Relaxed surfaces of AsB2P (P3m1)

Miller indices refer to the conventional cell with roughly a = 3.3 Å, c = 10.9 Å. A slab's termination, or an adsorbate's site, needn't be the most stable one. Unless it was free, the lattice is the bulk crystal's, which may come from another functional.

A (10-10) slab (8 As, 16 B and 8 P atoms), relaxed in r2SCAN with the first 16 atoms held:
32
Lattice="3.2792 0 0 0 10.8778 0 0 0 23.3463" pbc="T T F"
As 0 0.009 9.78
B 0 2.085 9.78
P 0 5.539 9.78
B 0 7.528 9.78
As 1.64 2.804 10.727
B 1.64 4.899 10.727
P 1.64 8.183 10.727
B 1.64 10.153 10.727
As 1.64 0.009 12.62
B 1.64 2.085 12.62
P 1.64 5.539 12.62
B 1.64 7.528 12.62
As 0 2.804 13.566
B 0 4.899 13.566
P 0 8.183 13.566
B 0 10.153 13.566
As 1.64 10.868 6.792
P 1.64 5.585 7.033
B 1.64 1.883 7.228
B 1.64 7.376 7.37
As 0 2.83 7.795
B 0 10.194 7.826
B 0 4.909 7.893
P 0 8.239 7.886
B 0 7.532 15.443
B 0 2.139 15.536
P 0 5.566 15.454
As 0 0.067 15.556
B 1.64 4.719 15.998
B 1.64 9.984 16.096
P 1.64 8.179 16.337
As 1.64 2.85 16.533

A (11-20) slab (14 As, 28 B and 14 P atoms), relaxed in r2SCAN:
56
Lattice="5.6798 0 0 0 10.8778 0 0 0 23.7177" pbc="T T F"
As 1.832 0.047 6.713
As 3.853 2.881 6.742
P 1.894 5.588 7.026
P 3.781 8.207 6.989
B 2.135 1.961 7.176
B 3.544 10.033 7.215
B 3.57 4.753 7.351
B 2.115 7.391 7.385
As 4.749 0.048 8.515
B 4.716 2.101 8.495
As 0.933 2.821 8.524
B 0.964 10.182 8.501
B 0.938 4.891 8.62
P 4.758 5.563 8.623
B 4.737 7.537 8.616
P 0.918 8.229 8.609
As 1.893 0.026 10.186
B 1.891 2.09 10.204
As 3.79 2.81 10.188
B 3.773 4.901 10.245
P 1.886 5.547 10.239
B 1.9 7.542 10.244
P 3.79 8.203 10.233
B 3.794 10.171 10.205
As 4.741 0.029 11.859
B 4.723 2.099 11.859
As 0.942 2.818 11.859
B 0.947 4.914 11.859
P 4.735 5.552 11.859
B 4.729 7.549 11.859
P 0.942 8.203 11.859
B 0.959 10.173 11.859
As 1.893 0.026 13.532
B 1.891 2.09 13.514
As 3.79 2.81 13.53
B 3.773 4.901 13.473
P 1.886 5.547 13.479
B 1.9 7.542 13.474
P 3.79 8.203 13.484
B 3.794 10.171 13.513
B 0.938 4.891 15.098
P 4.758 5.563 15.095
B 4.737 7.537 15.101
P 0.918 8.229 15.108
As 4.749 0.048 15.202
B 4.716 2.101 15.222
As 0.933 2.821 15.194
B 0.964 10.182 15.216
B 2.115 7.391 16.333
B 3.57 4.753 16.367
B 2.135 1.961 16.542
B 3.544 10.033 16.503
P 1.894 5.588 16.691
P 3.781 8.207 16.729
As 1.832 0.047 17.005
As 3.853 2.881 16.975

A (11-21) slab (14 As, 28 B and 14 P atoms), relaxed in r2SCAN with the first 22 atoms held:
56
Lattice="5.6798 0 0 2.8399 11.0007 0 0 0 25.1218" pbc="T T F"
B 6.626 4.111 10.495
P 4.733 4.744 10.59
B 4.733 6.711 10.887
P 6.626 7.359 10.984
B 6.626 9.307 11.278
As 4.733 10.032 11.387
B 1.893 1.084 11.697
As 3.787 1.795 11.804
B 3.787 3.867 12.116
P 1.893 4.499 12.211
B 1.893 6.467 12.508
P 3.787 7.115 12.606
B 3.787 9.062 12.899
As 7.573 9.788 13.009
B 4.733 0.839 13.318
As 0.947 1.551 13.425
B 0.947 3.622 13.737
P 4.733 4.255 13.833
B 4.733 6.222 14.129
P 6.626 6.87 14.227
B 6.626 8.818 14.521
As 4.733 9.543 14.63
As 6.166 2.47 6.993
P 4.687 5.303 7.473
B 6.307 4.344 7.687
P 6.621 7.876 7.798
As 4.609 10.477 7.842
B 4.947 7.029 8.069
B 1.842 1.51 8.297
B 6.339 9.636 8.335
As 3.866 2.329 8.43
B 3.751 4.351 8.909
P 1.903 4.995 8.992
B 1.891 6.951 9.287
P 3.745 7.649 9.405
B 3.807 9.589 9.599
As 7.582 10.32 9.726
B 4.738 1.359 10.027
As 1.002 2.033 10.141
B 1.845 0.584 14.976
As 3.773 1.292 15.068
B 3.79 3.351 15.32
P 1.95 4.033 15.428
B 1.908 5.986 15.734
P 3.773 6.685 15.855
B 3.843 8.629 16.218
As 7.607 9.305 16.311
B 6.454 3.074 16.594
B 4.409 0.299 16.754
As 0.915 1.085 16.85
B 4.975 5.656 16.918
P 4.753 3.813 16.998
B 2.767 0.075 17.441
B 6.421 8.206 17.446
P 6.645 6.37 17.458
As 4.847 9.253 18.037

A (10-16) slab (28 As, 56 B and 28 P atoms), relaxed in r2SCAN with the first 48 atoms held:
112
Lattice="6.5585 0 0 0 20.2155 0 0 0 23.5153" pbc="T T F"
As 1.64 8.16 10.046
As 4.919 8.16 10.046
P 0 18.236 9.996
P 3.279 18.236 9.996
B 1.64 1.474 10.129
B 4.919 1.474 10.129
As 0 2.667 10.237
As 3.279 2.667 10.237
B 0 11.681 10.284
B 3.279 11.681 10.284
P 1.64 12.823 10.314
P 4.919 12.823 10.314
B 1.64 6.177 10.459
B 4.919 6.177 10.459
B 0 16.287 10.463
B 3.279 16.287 10.463
P 1.64 15.842 11.524
P 4.919 15.842 11.524
As 0 5.766 11.575
As 3.279 5.766 11.575
B 0 19.296 11.657
B 3.279 19.296 11.657
As 1.64 0.273 11.766
As 4.919 0.273 11.766
B 1.64 9.287 11.812
B 4.919 9.287 11.812
P 0 10.429 11.842
P 3.279 10.429 11.842
B 0 3.783 11.987
B 3.279 3.783 11.987
B 1.64 13.894 11.991
B 4.919 13.894 11.991
As 1.64 3.373 13.103
As 4.919 3.373 13.103
P 0 13.448 13.053
P 3.279 13.448 13.053
B 1.64 16.902 13.185
B 4.919 16.902 13.185
B 0 6.894 13.34
B 3.279 6.894 13.34
As 0 18.095 13.294
As 3.279 18.095 13.294
P 1.64 8.036 13.37
P 4.919 8.036 13.37
B 1.64 1.39 13.515
B 4.919 1.39 13.515
B 0 11.5 13.519
B 3.279 11.5 13.519
As 1.291 13.124 6.778
As 5.266 13.124 6.779
P 0.472 2.716 6.949
As 3.283 7.654 6.924
As 6.553 7.652 6.917
P 2.806 2.716 6.95
P 1.64 17.515 7.244
P 4.918 17.514 7.253
B 1.639 6.619 7.411
B 4.918 6.594 7.397
B 3.28 16.567 7.647
B 0.072 1.062 7.725
B 3.207 1.062 7.726
B 1.587 11.395 7.653
B 4.973 11.394 7.653
B -0.001 16.574 7.658
P 4.919 0.417 8.428
As 3.279 10.659 8.435
P 1.639 0.27 8.49
As 0.001 10.546 8.491
B 0.04 3.841 8.554
B 3.239 3.842 8.554
As 4.919 5.006 8.596
As 1.639 5.09 8.687
B 1.617 13.995 8.751
B 4.941 13.995 8.751
P 0 15.109 8.844
P 3.279 15.067 8.78
B 0 8.562 8.904
B 3.279 8.623 8.878
B 4.919 18.683 8.909
B 1.64 18.612 8.954
P 1.639 11.102 14.537
As 0 0.923 14.646
P 4.92 11.05 14.565
As 3.279 0.915 14.65
B 0.001 14.423 14.726
B 1.64 4.509 14.827
B 3.28 14.511 14.826
P 0.06 5.689 14.919
P 3.22 5.689 14.92
As 1.592 15.68 14.866
As 4.967 15.68 14.865
B 4.919 4.63 14.965
B 4.919 9.084 15.1
B 1.64 9.19 15.061
B 0 19.118 15.159
B 3.279 19.095 15.159
B 0.002 2.441 16.015
B 3.278 2.437 16.003
B 1.638 12.375 15.963
B 4.918 12.354 15.965
B 0.769 7.107 16.051
B 2.511 7.107 16.051
B 0.847 17.116 16.119
B 5.71 17.116 16.119
P 0.026 8.813 16.188
P 3.253 8.813 16.188
As 1.655 18.888 16.42
As 4.902 18.888 16.419
P 4.918 3.34 16.503
P 1.641 3.352 16.488
As 3.281 13.323 16.638
As 6.555 13.323 16.62
